Relaxed point defects in MgTa2O6 (P42/mnm)

Each is one defect in a periodic cell, named by the atoms that it adds and removes. Nearby atoms may have rearranged, and its site needn't be the most stable one. Unless it was free, the lattice is the bulk crystal's, which may come from another functional.

W in place of one Ta atom (Mg10O60Ta19W, charge -3), loosely relaxed in HSE06:
90
Lattice="0 4.7241 9.1912 9.4482 -4.7241 0 4.7241 9.4482 0" pbc="T T T"
O 7.975 -1.463 0.003
Mg 4.725 -0.03 0.005
Mg 9.442 0.024 0.012
O 1.461 1.464 0.003
O 6.195 1.454 0.013
O 10.919 1.477 0.016
O 7.978 3.24 0.007
O 3.256 3.258 0.001
O 12.712 3.263 0.027
Mg 9.448 4.718 0.007
O 10.917 6.198 0.005
Mg 4.73 9.45 0.123
Ta 7.089 2.351 1.539
Ta 7.036 7.15 1.535
Ta 7.15 -2.425 1.565
O 10.39 -0.952 1.631
O 5.681 -0.93 1.623
O 3.751 0.946 1.62
O 8.504 0.966 1.631
Ta 2.31 2.33 1.572
Ta 11.828 2.394 1.59
O 5.669 3.743 1.596
O 10.403 3.77 1.629
O 8.488 5.642 1.612
O 3.768 5.672 1.617
O 13.202 5.696 1.661
O 5.705 8.47 1.662
O 8.013 -1.353 2.976
Ta 4.726 -0.015 3.031
O 1.395 1.411 2.987
O 6.133 1.41 2.987
O 10.846 1.395 3.002
O 3.322 3.312 2.985
O 8.031 3.306 2.988
Ta 4.725 4.713 3.022
Ta 9.425 4.745 3.04
O 6.16 6.059 2.952
O 10.799 6.168 2.974
O 3.314 8.037 2.989
O 8.097 7.99 2.969
Ta 9.444 0.004 3.087
W 4.728 9.436 3.328
O 3.832 0.875 4.6
O 8.555 0.898 4.617
Mg 2.373 2.344 4.595
Mg 7.085 2.36 4.604
Mg 11.791 2.373 4.614
O 0.883 3.835 4.619
O 5.611 3.817 4.598
O 10.328 3.839 4.602
O 3.838 5.607 4.589
O 8.551 5.592 4.605
O 13.073 5.821 4.603
Mg 7.155 6.993 4.587
Mg 11.735 7.169 4.617
O 5.815 8.344 4.576
O 10.342 8.578 4.601
Ta 4.71 9.445 5.8
Ta 4.716 4.705 6.126
Ta 9.444 0.007 6.19
O 6.134 1.414 6.219
O 10.851 1.402 6.231
O 3.311 3.317 6.218
O 8.036 3.309 6.221
Ta 9.449 4.74 6.18
O 6.146 6.072 6.23
O 10.801 6.173 6.239
O 3.314 8.021 6.198
O 8.085 8.001 6.229
Ta 9.467 9.421 6.17
O 6.133 10.858 6.19
O 12.737 8.102 6.253
O 8.498 0.972 7.614
O 0.945 3.763 7.597
O 5.662 3.752 7.58
O 10.415 3.77 7.586
O 8.481 5.646 7.582
O 3.777 5.67 7.582
Ta 7.01 7.143 7.638
O 5.691 8.471 7.563
O 10.406 8.521 7.588
O 3.748 10.415 7.558
O 8.483 10.394 7.576
Ta 7.045 11.759 7.628
Ta 7.084 2.369 7.663
Ta 11.875 7.014 7.682
Ta 2.412 7.113 7.656
Mg 4.713 9.437 9.094
O 3.242 3.236 9.178
O 6.179 10.901 9.177

Te in place of one Ta atom (Mg10O60Ta19Te, charge +1), loosely relaxed in r2SCAN:
90
Lattice="0 4.7241 9.1912 9.4482 -4.7241 0 4.7241 9.4482 0" pbc="T T T"
O 3.241 -1.455 0.014
O 8.001 -1.484 0.008
Mg 4.718 0.002 0.001
Mg 9.456 -0.015 0.001
O 10.921 1.465 0.001
O 3.263 3.257 0.009
Mg 4.73 4.73 0.023
Mg 9.448 4.728 0.002
O 6.173 6.204 0.012
O 10.931 6.175 0.011
Ta 11.806 2.349 1.512
Ta 2.377 2.376 1.518
Ta 7.087 2.362 1.54
Ta 7.069 -2.337 1.553
O 5.678 -0.961 1.608
O 10.414 -0.951 1.612
O 3.767 0.954 1.611
O 8.504 0.959 1.603
O 5.673 3.765 1.614
O 10.41 3.768 1.605
O 13.257 5.642 1.632
O 3.766 5.675 1.617
O 8.494 5.682 1.61
Ta 7.103 7.058 1.56
O 5.644 8.527 1.635
O 8.055 -1.409 2.98
Ta 9.46 0.014 3.048
O 1.368 1.367 2.996
O 6.135 1.4 2.982
O 10.878 1.427 2.987
O 3.298 3.296 2.997
O 8.043 3.318 2.984
O 6.12 6.13 2.985
O 10.867 6.121 2.979
O 8.031 8.049 2.984
O 3.361 8.081 2.996
Te 4.726 9.45 3.046
Ta 4.718 0.013 3.062
Ta 4.714 4.71 3.064
Ta 9.46 4.705 3.06
O 13.295 5.604 4.52
O 5.605 8.569 4.521
O 3.82 0.907 4.594
O 8.554 0.901 4.59
Mg 2.341 2.358 4.605
Mg 7.088 2.359 4.596
O 0.9 3.831 4.591
O 5.622 3.819 4.597
O 10.356 3.816 4.593
O 3.829 5.615 4.6
O 8.563 5.619 4.594
Mg 2.392 7.096 4.592
Mg 7.086 7.083 4.588
Mg 11.81 7.084 4.577
O 10.334 8.551 4.597
Ta 9.451 0.002 6.128
Ta 4.73 4.716 6.142
Ta 9.458 4.709 6.132
Ta 9.432 9.464 6.134
O 6.131 1.403 6.209
O 10.863 1.411 6.191
O 3.314 3.316 6.209
O 8.045 3.317 6.211
O 6.134 6.136 6.199
O 10.869 6.125 6.195
O 3.323 8.042 6.206
O 8.028 8.048 6.201
O 12.767 8.03 6.188
Ta 4.729 9.448 6.2
O 6.128 10.855 6.209
O 8.497 0.946 7.577
O 0.95 3.775 7.579
O 5.682 3.766 7.591
O 10.412 3.769 7.582
O 3.773 5.677 7.584
O 8.511 5.674 7.588
Ta 2.356 7.069 7.63
Ta 7.116 7.055 7.645
Ta 11.791 7.121 7.622
O 5.678 8.491 7.568
O 10.392 8.494 7.584
O 3.767 10.399 7.564
O 8.489 10.407 7.59
Ta 7.088 2.355 7.653
Ta 7.085 11.823 7.655
Mg 9.448 0.003 9.18
O 1.467 6.19 9.186
O 6.191 6.187 9.186
O 7.979 7.987 9.185
O 12.712 7.978 9.175

Te in place of one Ta atom (Mg10O60Ta19Te, atomic moments summing to 0.9 μB), relaxed in r2SCAN:
90
Lattice="0 4.7241 9.1912 9.4482 -4.7241 0 4.7241 9.4482 0" pbc="T T T"
O 3.274 -1.47 0.004
Mg 4.729 -0.003 0.002
O 1.472 1.468 0.001
O 6.196 1.456 0.006
O 7.992 3.254 0.006
Mg 4.736 4.724 0.012
Mg 9.453 4.721 0.001
O 6.202 6.182 0.002
O 10.914 6.185 -0.001
Ta 7.081 -2.355 1.548
Ta 2.376 2.368 1.525
Ta 7.089 2.36 1.543
Ta 11.81 2.353 1.525
O 13.231 5.667 1.544
Ta 7.096 7.081 1.548
O 5.676 8.498 1.532
O 5.678 -0.961 1.617
O 10.412 -0.95 1.598
O 8.495 0.946 1.613
O 3.784 0.958 1.602
O 5.688 3.771 1.618
O 10.398 3.76 1.602
O 3.771 5.672 1.605
O 8.503 5.678 1.616
O 8.059 -1.431 2.983
Ta 9.464 -0.003 3.046
O 1.434 1.427 3
O 6.136 1.404 2.99
O 10.861 1.401 2.986
O 3.321 3.317 2.99
O 8.046 3.309 2.993
O 6.123 6.148 2.984
O 10.881 6.109 2.984
O 3.296 8.02 3.001
O 8.025 8.056 2.987
Te 4.73 9.449 3.031
Ta 4.72 0.012 3.06
Ta 4.72 4.723 3.057
Ta 9.457 4.708 3.052
O 3.836 0.899 4.6
O 8.553 0.888 4.589
Mg 2.368 2.361 4.603
Mg 7.091 2.358 4.597
O 0.906 3.824 4.595
O 5.629 3.829 4.595
O 10.344 3.816 4.6
O 3.83 5.619 4.601
O 8.561 5.621 4.591
O 13.275 5.63 4.632
Mg 2.367 7.083 4.598
Mg 7.094 7.08 4.597
Mg 11.813 7.081 4.592
O 5.641 8.532 4.644
O 10.344 8.542 4.591
Ta 9.451 -0.007 6.13
Ta 4.73 4.721 6.142
Ta 9.447 4.717 6.14
Ta 9.459 9.439 6.146
O 6.138 1.403 6.2
O 10.86 1.405 6.2
O 3.326 3.312 6.204
O 8.039 3.316 6.204
O 6.14 6.128 6.209
O 10.861 6.124 6.201
O 3.318 8.04 6.216
O 8.044 8.037 6.21
O 12.767 8.034 6.204
Ta 4.74 9.443 6.159
O 6.144 10.855 6.216
O 8.499 0.951 7.575
O 0.961 3.769 7.576
O 5.682 3.765 7.586
O 10.401 3.763 7.583
O 3.774 5.672 7.585
O 8.499 5.673 7.587
Ta 2.365 7.082 7.638
Ta 11.818 7.071 7.641
O 5.685 8.488 7.61
O 10.408 8.489 7.584
O 3.775 10.4 7.608
O 8.504 10.398 7.584
Ta 7.087 2.355 7.651
Ta 7.093 7.081 7.652
Ta 7.096 11.809 7.654
Mg 9.452 -0.001 9.16
O 7.984 3.257 9.19
Mg 9.447 4.715 9.188
O 10.905 6.181 9.188
O 3.272 7.985 9.188
O 12.703 7.978 9.187

Te in place of one Ta atom (Mg10O60Ta19Te, charge +1), loosely relaxed in HSE06:
90
Lattice="0 4.7241 9.1912 9.4482 -4.7241 0 4.7241 9.4482 0" pbc="T T T"
O 3.233 -1.46 0.013
O 7.993 -1.49 0.008
Mg 4.717 0.003 0.002
Mg 9.456 -0.017 0.002
O 10.928 1.471 0.004
O 3.256 3.251 0.011
Mg 4.73 4.73 0.024
Mg 9.449 4.728 0.001
O 6.179 6.209 0.012
O 10.94 6.182 0.011
Ta 2.374 2.374 1.516
Ta 7.087 2.363 1.538
Ta 11.807 2.35 1.51
Ta 7.067 -2.335 1.554
O 5.681 -0.964 1.616
O 10.416 -0.955 1.623
O 3.76 0.956 1.622
O 8.502 0.96 1.614
O 5.676 3.761 1.623
O 10.413 3.766 1.614
O 13.25 5.647 1.635
O 3.761 5.679 1.628
O 8.492 5.687 1.617
Ta 7.104 7.058 1.559
O 5.647 8.524 1.639
O 8.054 -1.406 2.971
Ta 9.458 0.012 3.048
O 1.364 1.369 2.987
O 6.133 1.396 2.971
O 10.873 1.426 2.978
O 3.3 3.299 2.987
O 8.048 3.32 2.973
O 6.122 6.125 2.976
O 10.863 6.121 2.97
O 8.035 8.046 2.975
O 3.359 8.083 2.986
Te 4.726 9.45 3.037
Ta 4.716 0.01 3.059
Ta 4.715 4.71 3.061
Ta 9.46 4.707 3.057
O 13.303 5.592 4.524
O 5.597 8.579 4.523
O 3.827 0.897 4.594
O 8.56 0.894 4.591
Mg 2.341 2.358 4.606
Mg 7.088 2.36 4.596
O 0.894 3.841 4.592
O 5.615 3.826 4.598
O 10.345 3.823 4.593
O 3.839 5.607 4.6
O 8.569 5.61 4.594
Mg 2.392 7.095 4.593
Mg 7.085 7.084 4.589
Mg 11.811 7.083 4.578
O 10.329 8.562 4.597
Ta 9.452 0.001 6.131
Ta 4.73 4.717 6.147
Ta 9.457 4.71 6.134
Ta 9.432 9.464 6.136
O 6.127 1.403 6.217
O 10.862 1.406 6.203
O 3.318 3.319 6.222
O 8.046 3.322 6.22
O 6.131 6.133 6.211
O 10.867 6.122 6.207
O 3.329 8.042 6.215
O 12.771 8.031 6.198
O 8.032 8.05 6.212
Ta 4.732 9.448 6.21
O 6.127 10.854 6.218
O 8.492 0.951 7.562
O 0.953 3.77 7.567
O 5.685 3.763 7.583
O 10.415 3.766 7.571
O 3.772 5.679 7.576
O 8.507 5.678 7.579
Ta 2.357 7.068 7.631
Ta 7.116 7.055 7.646
Ta 11.791 7.122 7.623
O 5.682 8.488 7.559
O 10.398 8.492 7.574
O 3.763 10.402 7.555
O 8.489 10.411 7.581
Ta 7.088 2.355 7.652
Ta 7.085 11.822 7.658
Mg 9.448 0.002 9.175
O 1.47 6.199 9.183
O 6.2 6.192 9.187
O 7.972 7.982 9.185
O 12.707 7.97 9.174

Te in place of one Ta atom (Mg10O60Ta19Te, atomic moments summing to 0.9 μB), loosely relaxed in HSE06:
90
Lattice="0 4.7241 9.1912 9.4482 -4.7241 0 4.7241 9.4482 0" pbc="T T T"
O 3.262 -1.474 0.002
Mg 4.729 -0.004 0.004
O 6.206 1.462 0.007
O 7.983 3.248 0.006
Mg 4.736 4.724 0.01
Mg 9.454 4.721 0
O 6.209 6.189 0.002
O 10.925 6.19 0
Ta 7.083 -2.355 1.55
Ta 2.374 2.368 1.525
Ta 7.091 2.359 1.545
Ta 11.81 2.354 1.526
Ta 7.096 7.081 1.55
O 5.677 8.496 1.546
O 5.681 -0.967 1.626
O 10.413 -0.952 1.609
O 8.493 0.947 1.622
O 3.777 0.959 1.613
O 5.691 3.768 1.627
O 10.4 3.76 1.61
O 3.768 5.674 1.616
O 8.501 5.682 1.624
O 13.232 5.667 1.555
O 8.06 -1.428 2.975
Ta 9.461 -0.002 3.047
O 1.429 1.426 2.988
O 6.133 1.4 2.98
O 10.855 1.4 2.977
O 3.323 3.32 2.979
O 8.051 3.312 2.982
O 6.124 6.141 2.975
O 10.876 6.108 2.974
O 3.296 8.023 2.988
O 8.029 8.055 2.978
Te 4.728 9.448 3.031
Ta 4.721 0.01 3.06
Ta 4.721 4.721 3.058
Ta 9.456 4.709 3.053
O 3.841 0.889 4.599
O 8.557 0.881 4.591
Mg 2.369 2.361 4.603
Mg 7.09 2.358 4.597
O 0.9 3.834 4.594
O 5.623 3.835 4.596
O 10.335 3.822 4.599
O 3.839 5.612 4.601
O 8.564 5.616 4.591
O 13.282 5.62 4.633
Mg 2.368 7.084 4.598
Mg 7.092 7.081 4.599
Mg 11.814 7.079 4.593
O 5.635 8.541 4.642
O 10.34 8.55 4.593
Ta 9.451 -0.007 6.13
Ta 4.731 4.719 6.144
Ta 9.445 4.719 6.139
Ta 9.46 9.44 6.147
O 6.135 1.403 6.21
O 10.861 1.4 6.21
O 3.328 3.316 6.215
O 8.04 3.32 6.213
O 6.134 6.126 6.22
O 10.858 6.121 6.212
O 3.325 8.04 6.226
O 8.047 8.041 6.22
O 12.772 8.036 6.214
Ta 4.742 9.443 6.156
O 6.141 10.855 6.225
O 8.496 0.955 7.562
Ta 7.087 2.356 7.65
O 0.963 3.766 7.565
O 5.684 3.761 7.578
O 10.404 3.761 7.571
O 3.773 5.673 7.578
O 8.495 5.676 7.576
Ta 2.367 7.083 7.636
Ta 7.09 7.083 7.65
Ta 11.82 7.068 7.64
O 5.688 8.486 7.6
O 10.414 8.488 7.574
O 3.774 10.402 7.598
O 8.503 10.402 7.575
Ta 7.096 11.808 7.652
Mg 9.452 -0.001 9.159
O 7.977 3.251 9.19
Mg 9.447 4.716 9.188
O 1.479 6.201 9.19
O 10.913 6.187 9.189
O 3.264 7.978 9.188
O 12.698 7.968 9.187

Te in place of one Ta atom (Mg10O60Ta19Te, charge -1), loosely relaxed in HSE06:
90
Lattice="0 4.7241 9.1912 9.4482 -4.7241 0 4.7241 9.4482 0" pbc="T T T"
Mg 4.741 -0.002 0.001
O 1.488 1.485 -0.001
O 6.211 1.463 0.015
O 7.998 3.248 0.015
O 12.687 3.254 0.007
Mg 4.742 4.733 0.004
Ta 7.092 -2.366 1.535
Ta 2.373 2.369 1.523
Ta 7.096 2.362 1.539
Ta 11.807 2.36 1.528
O 13.22 5.688 1.47
Ta 7.1 7.102 1.535
O 5.689 8.496 1.479
O 5.683 -0.96 1.632
O 10.41 -0.944 1.59
O 8.481 0.94 1.626
O 3.799 0.972 1.599
O 5.709 3.783 1.631
O 10.385 3.765 1.6
O 3.772 5.679 1.603
O 8.506 5.692 1.63
O 8.063 -1.446 2.971
Ta 9.463 -0.012 3.039
O 6.136 1.414 2.985
O 10.832 1.385 2.97
O 1.493 1.477 2.977
O 3.346 3.35 2.966
O 8.056 3.312 2.984
Ta 4.727 4.74 3.047
O 10.891 6.104 2.968
O 6.123 6.174 2.968
O 3.237 7.975 2.979
O 8.02 8.078 2.975
Te 4.729 9.452 2.969
Ta 4.723 0.024 3.056
Ta 9.461 4.71 3.051
O 3.852 0.893 4.598
O 8.553 0.877 4.584
Mg 2.394 2.372 4.593
Mg 7.091 2.368 4.592
Mg 11.793 2.358 4.593
O 0.902 3.833 4.592
O 10.328 3.835 4.599
O 5.631 3.854 4.59
O 3.841 5.625 4.597
O 8.562 5.629 4.586
Mg 7.102 7.09 4.603
Mg 11.808 7.095 4.603
O 10.346 8.553 4.588
O 13.241 5.679 4.781
O 5.674 8.514 4.768
Ta 9.453 0.002 6.125
Ta 4.731 4.735 6.14
Ta 4.741 9.462 6.101
O 6.139 1.414 6.199
O 10.859 1.404 6.205
O 3.336 3.324 6.203
O 8.033 3.329 6.199
Ta 9.425 4.747 6.153
O 6.14 6.127 6.23
O 10.842 6.139 6.22
O 3.322 8.04 6.23
O 8.064 8.039 6.231
O 12.767 8.06 6.234
Ta 9.482 9.43 6.16
O 6.159 10.869 6.232
O 8.499 0.974 7.555
Ta 7.087 2.369 7.641
O 0.97 3.774 7.559
O 5.682 3.77 7.569
O 10.394 3.764 7.563
O 3.773 5.675 7.575
O 8.484 5.677 7.573
Ta 2.381 7.111 7.636
O 10.422 8.504 7.575
O 8.514 10.409 7.569
Ta 7.103 11.81 7.643
Ta 11.847 7.035 7.653
Ta 7.055 7.132 7.654
O 5.699 8.495 7.657
O 3.778 10.417 7.656
Mg 9.456 0.006 9.132
O 3.284 3.255 9.184
O 7.962 3.276 9.177
Mg 9.437 4.732 9.18
O 10.892 6.187 9.176
O 3.273 7.994 9.164
Mg 9.457 9.451 9.189
O 6.231 10.914 9.185
O 10.91 10.932 9.175

Sb in place of one Mg atom (Mg9O60SbTa20, charge +3), loosely relaxed in r2SCAN:
90
Lattice="0 4.7241 9.1912 9.4482 -4.7241 0 4.7241 9.4482 0" pbc="T T T"
O 3.27 -1.457 0.002
O 1.408 1.418 -0.001
O 3.222 3.227 0.002
Mg 4.719 4.73 0.029
Mg 9.462 4.696 0
O 6.199 6.194 0.004
Ta 7.022 -2.325 1.522
Ta 7.067 2.389 1.537
O 13.256 5.641 1.5
Ta 7.153 7.038 1.539
O 5.647 8.537 1.5
O 5.666 -0.954 1.603
O 10.41 -0.945 1.585
O 3.77 0.963 1.597
O 8.5 0.953 1.59
Ta 11.788 2.322 1.588
Ta 2.41 2.383 1.596
O 5.668 3.777 1.614
O 10.411 3.754 1.598
O 3.762 5.667 1.612
O 8.511 5.675 1.603
O 8.062 -1.448 2.973
Ta 9.418 -0.024 2.959
O 1.392 1.398 2.966
O 6.133 1.4 2.974
O 10.859 1.403 3.003
O 3.307 3.319 3.006
O 8.047 3.313 2.98
O 10.895 6.098 2.961
O 6.116 6.174 2.979
O 3.34 8.053 2.963
O 8.007 8.074 2.971
Ta 4.707 0.029 3.061
Ta 9.48 4.684 3.06
Ta 4.75 4.754 3.064
Ta 4.731 9.443 3.189
O 3.838 0.909 4.604
O 8.539 0.893 4.582
Mg 2.373 2.362 4.616
Mg 7.065 2.367 4.587
O 0.905 3.818 4.588
O 5.609 3.836 4.6
O 10.358 3.811 4.594
O 3.819 5.637 4.594
O 8.567 5.611 4.587
O 13.274 5.628 4.598
Mg 2.364 7.086 4.594
Mg 7.113 7.079 4.601
Mg 11.804 7.084 4.569
O 10.339 8.538 4.582
O 5.64 8.552 4.608
Ta 9.453 -0.002 6.001
Ta 9.422 4.694 6.126
Ta 4.701 4.765 6.129
Ta 9.467 9.416 6.12
O 6.168 1.373 6.215
O 10.837 1.394 6.223
O 8.059 3.275 6.207
O 3.281 3.351 6.226
O 6.131 6.134 6.206
O 10.87 6.129 6.181
O 3.317 8.046 6.184
O 8.045 8.047 6.213
O 12.786 8.048 6.22
Ta 4.754 9.478 6.227
O 6.114 10.898 6.215
Ta 7.024 2.404 7.647
O 5.665 3.771 7.583
O 10.413 3.78 7.575
O 3.765 5.694 7.589
O 8.508 5.673 7.573
Ta 2.389 7.126 7.597
Ta 11.763 7.067 7.59
O 5.676 8.496 7.594
O 10.407 8.486 7.59
O 3.767 10.392 7.605
O 8.511 10.402 7.584
O 8.527 0.913 7.686
O 0.921 3.807 7.687
Ta 7.107 7.063 7.654
Ta 7.16 11.773 7.664
O 7.977 3.253 9.183
Sb 0.001 4.725 9.187
Mg 9.458 4.718 9.159
Mg 4.715 4.752 9.186
O 6.194 6.189 9.189
O 10.954 6.221 9.185
O 7.983 7.984 9.189
O 12.768 8.03 9.189
O 10.906 10.905 9.186

Sb in place of one Mg atom (Mg19O120SbTa40, charge +1), loosely relaxed in r2SCAN:
180
Lattice="4.7241 9.4482 -9.1912 4.7241 9.4482 9.1912 9.4482 -4.7241 -9.1912" pbc="T T T"
O 13.193 5.699 -16.656
O 12.761 3.311 -15.402
Ta 14.169 4.721 -15.226
Mg 11.822 2.359 -13.778
Mg 11.793 7.087 -13.784
O 15.05 8.538 -13.788
O 13.263 5.627 -13.724
Ta 9.463 4.697 -12.259
Ta 14.143 9.426 -12.251
O 10.857 1.404 -12.182
O 12.767 3.312 -12.166
Ta 14.171 4.725 -12.184
O 10.845 6.129 -12.173
O 12.743 8.033 -12.178
O 10.404 -0.946 -10.806
O 10.407 3.759 -10.802
O 8.509 5.656 -10.787
O 13.208 5.679 -10.769
O 10.393 8.498 -10.789
O 15.114 8.496 -10.805
O 13.211 10.399 -10.807
Ta 16.489 11.758 -10.769
Ta 11.815 2.348 -10.731
Ta 7.135 7.043 -10.746
Ta 11.788 7.084 -10.728
Mg 9.446 -0.009 -9.192
O 10.913 1.451 -9.192
O 12.709 3.25 -9.191
O 7.987 3.253 -9.191
Mg 9.464 4.694 -9.191
O 6.169 6.219 -9.191
O 10.894 6.184 -9.191
O 7.955 8.005 -9.191
O 12.689 7.986 -9.191
Sb 4.724 9.448 -9.188
Mg 14.151 9.438 -9.192
Mg 9.432 9.462 -9.191
O 10.908 10.915 -9.192
O 15.608 10.882 -9.191
O 17.364 12.642 -9.191
Ta 11.815 2.347 -7.652
Ta 11.789 7.084 -7.655
O 10.405 -0.946 -7.578
O 8.489 0.95 -7.588
Ta 7.085 2.362 -7.649
O 5.68 3.773 -7.588
O 10.406 3.758 -7.582
O 8.508 5.656 -7.595
O 13.208 5.679 -7.613
Ta 7.131 7.038 -7.636
O 10.393 8.498 -7.594
O 15.113 8.496 -7.578
O 8.499 10.416 -7.574
O 13.211 10.399 -7.576
Ta 11.809 11.809 -7.649
Ta 16.489 11.755 -7.616
O 15.12 13.205 -7.574
O 5.701 8.47 -7.462
O 8.02 -1.392 -6.2
O 6.127 1.411 -6.205
O 10.857 1.404 -6.201
O 8.043 3.311 -6.204
O 12.766 3.312 -6.217
Ta 14.171 4.723 -6.198
O 6.15 6.114 -6.2
O 10.845 6.129 -6.211
O 8.061 8.026 -6.2
O 12.742 8.033 -6.204
O 15.567 10.836 -6.173
O 6.132 10.861 -6.215
O 10.856 10.853 -6.203
O 8.05 12.783 -6.172
O 12.762 12.766 -6.203
O 15.557 15.594 -6.2
Ta 9.441 0.004 -6.139
Ta 4.728 4.718 -6.138
Ta 9.464 4.696 -6.124
Ta 9.45 9.449 -6.141
Ta 14.143 9.426 -6.132
Ta 14.167 14.169 -6.141
O 13.262 5.626 -4.659
O 5.618 -0.886 -4.599
O 3.813 0.904 -4.594
O 8.541 0.898 -4.597
Mg 7.085 2.361 -4.595
Mg 11.823 2.36 -4.605
O 5.628 3.825 -4.597
O 10.357 3.819 -4.594
O 3.844 5.634 -4.597
O 8.553 5.61 -4.598
Mg 7.101 7.085 -4.593
Mg 11.793 7.087 -4.599
O 15.05 8.538 -4.595
O 10.341 8.561 -4.593
O 13.266 10.347 -4.595
O 8.537 10.352 -4.598
Mg 7.071 11.812 -4.587
Mg 11.809 11.81 -4.596
O 10.352 13.273 -4.595
O 15.08 13.267 -4.597
O 13.277 15.058 -4.593
O 5.632 8.546 -4.533
Ta 4.727 0.002 -3.051
Ta 4.751 4.746 -3.059
Ta 9.443 4.722 -3.051
Ta 9.431 9.475 -3.067
Ta 14.165 9.453 -3.054
Ta 9.454 14.169 -3.053
O 3.339 -1.424 -2.992
O 6.133 1.405 -2.989
O 10.843 1.389 -3.019
O 3.327 3.335 -3.018
O 8.037 3.318 -2.988
O 12.761 3.312 -2.978
O 6.152 6.139 -2.988
O 10.832 6.146 -2.992
O 8.049 8.042 -2.981
O 12.743 8.058 -2.992
O 6.128 10.86 -2.975
O 10.851 10.86 -2.988
O 8.037 12.768 -2.99
O 12.766 12.76 -2.987
O 10.876 15.561 -2.992
O 13.193 5.701 -1.731
O 3.773 0.966 -1.618
Ta 2.405 2.417 -1.576
O 5.683 3.772 -1.616
O 10.395 3.757 -1.618
O 3.781 5.675 -1.613
O 8.501 5.673 -1.598
Ta 11.762 7.131 -1.556
O 5.686 8.492 -1.578
O 10.387 8.515 -1.597
O 8.488 10.413 -1.61
O 13.214 10.399 -1.603
O 10.404 13.221 -1.603
O 8.49 15.119 -1.614
Ta 7.085 2.362 -1.542
Ta 7.105 7.087 -1.536
Ta 7.08 11.825 -1.54
Ta 11.808 11.81 -1.543
O 1.528 1.53 0
O 3.286 3.288 0
O 7.985 3.256 0
Mg 4.743 4.732 0
Mg 9.461 4.709 0
O 6.205 6.185 0
O 10.938 6.167 -0.001
O 8.001 7.987 0
O 12.725 7.952 -0.001
Mg 4.723 9.448 0
Mg 9.43 9.478 -0.001
O 6.185 10.922 0
O 10.907 10.919 0
O 7.981 12.721 0
Mg 9.448 14.181 0
Ta 7.105 7.088 1.536
Ta 7.079 11.823 1.538
Ta 2.404 2.414 1.578
O 5.683 3.772 1.615
O 3.78 5.675 1.613
O 8.501 5.674 1.598
Ta 11.761 7.13 1.554
O 5.686 8.492 1.578
O 10.386 8.515 1.596
O 8.488 10.413 1.61
O 8.49 15.119 1.615
O 6.151 6.138 2.987
O 8.05 8.042 2.981
O 6.127 10.859 2.974
O 8.037 12.767 2.99
Ta 4.752 4.745 3.06
Ta 9.431 9.475 3.067
O 5.631 8.544 4.532
O 3.844 5.634 4.597
Mg 7.101 7.084 4.592
Mg 7.071 11.812 4.586
Ta 4.725 9.449 6.035
O 6.133 10.861 6.212
O 5.703 8.469 7.457
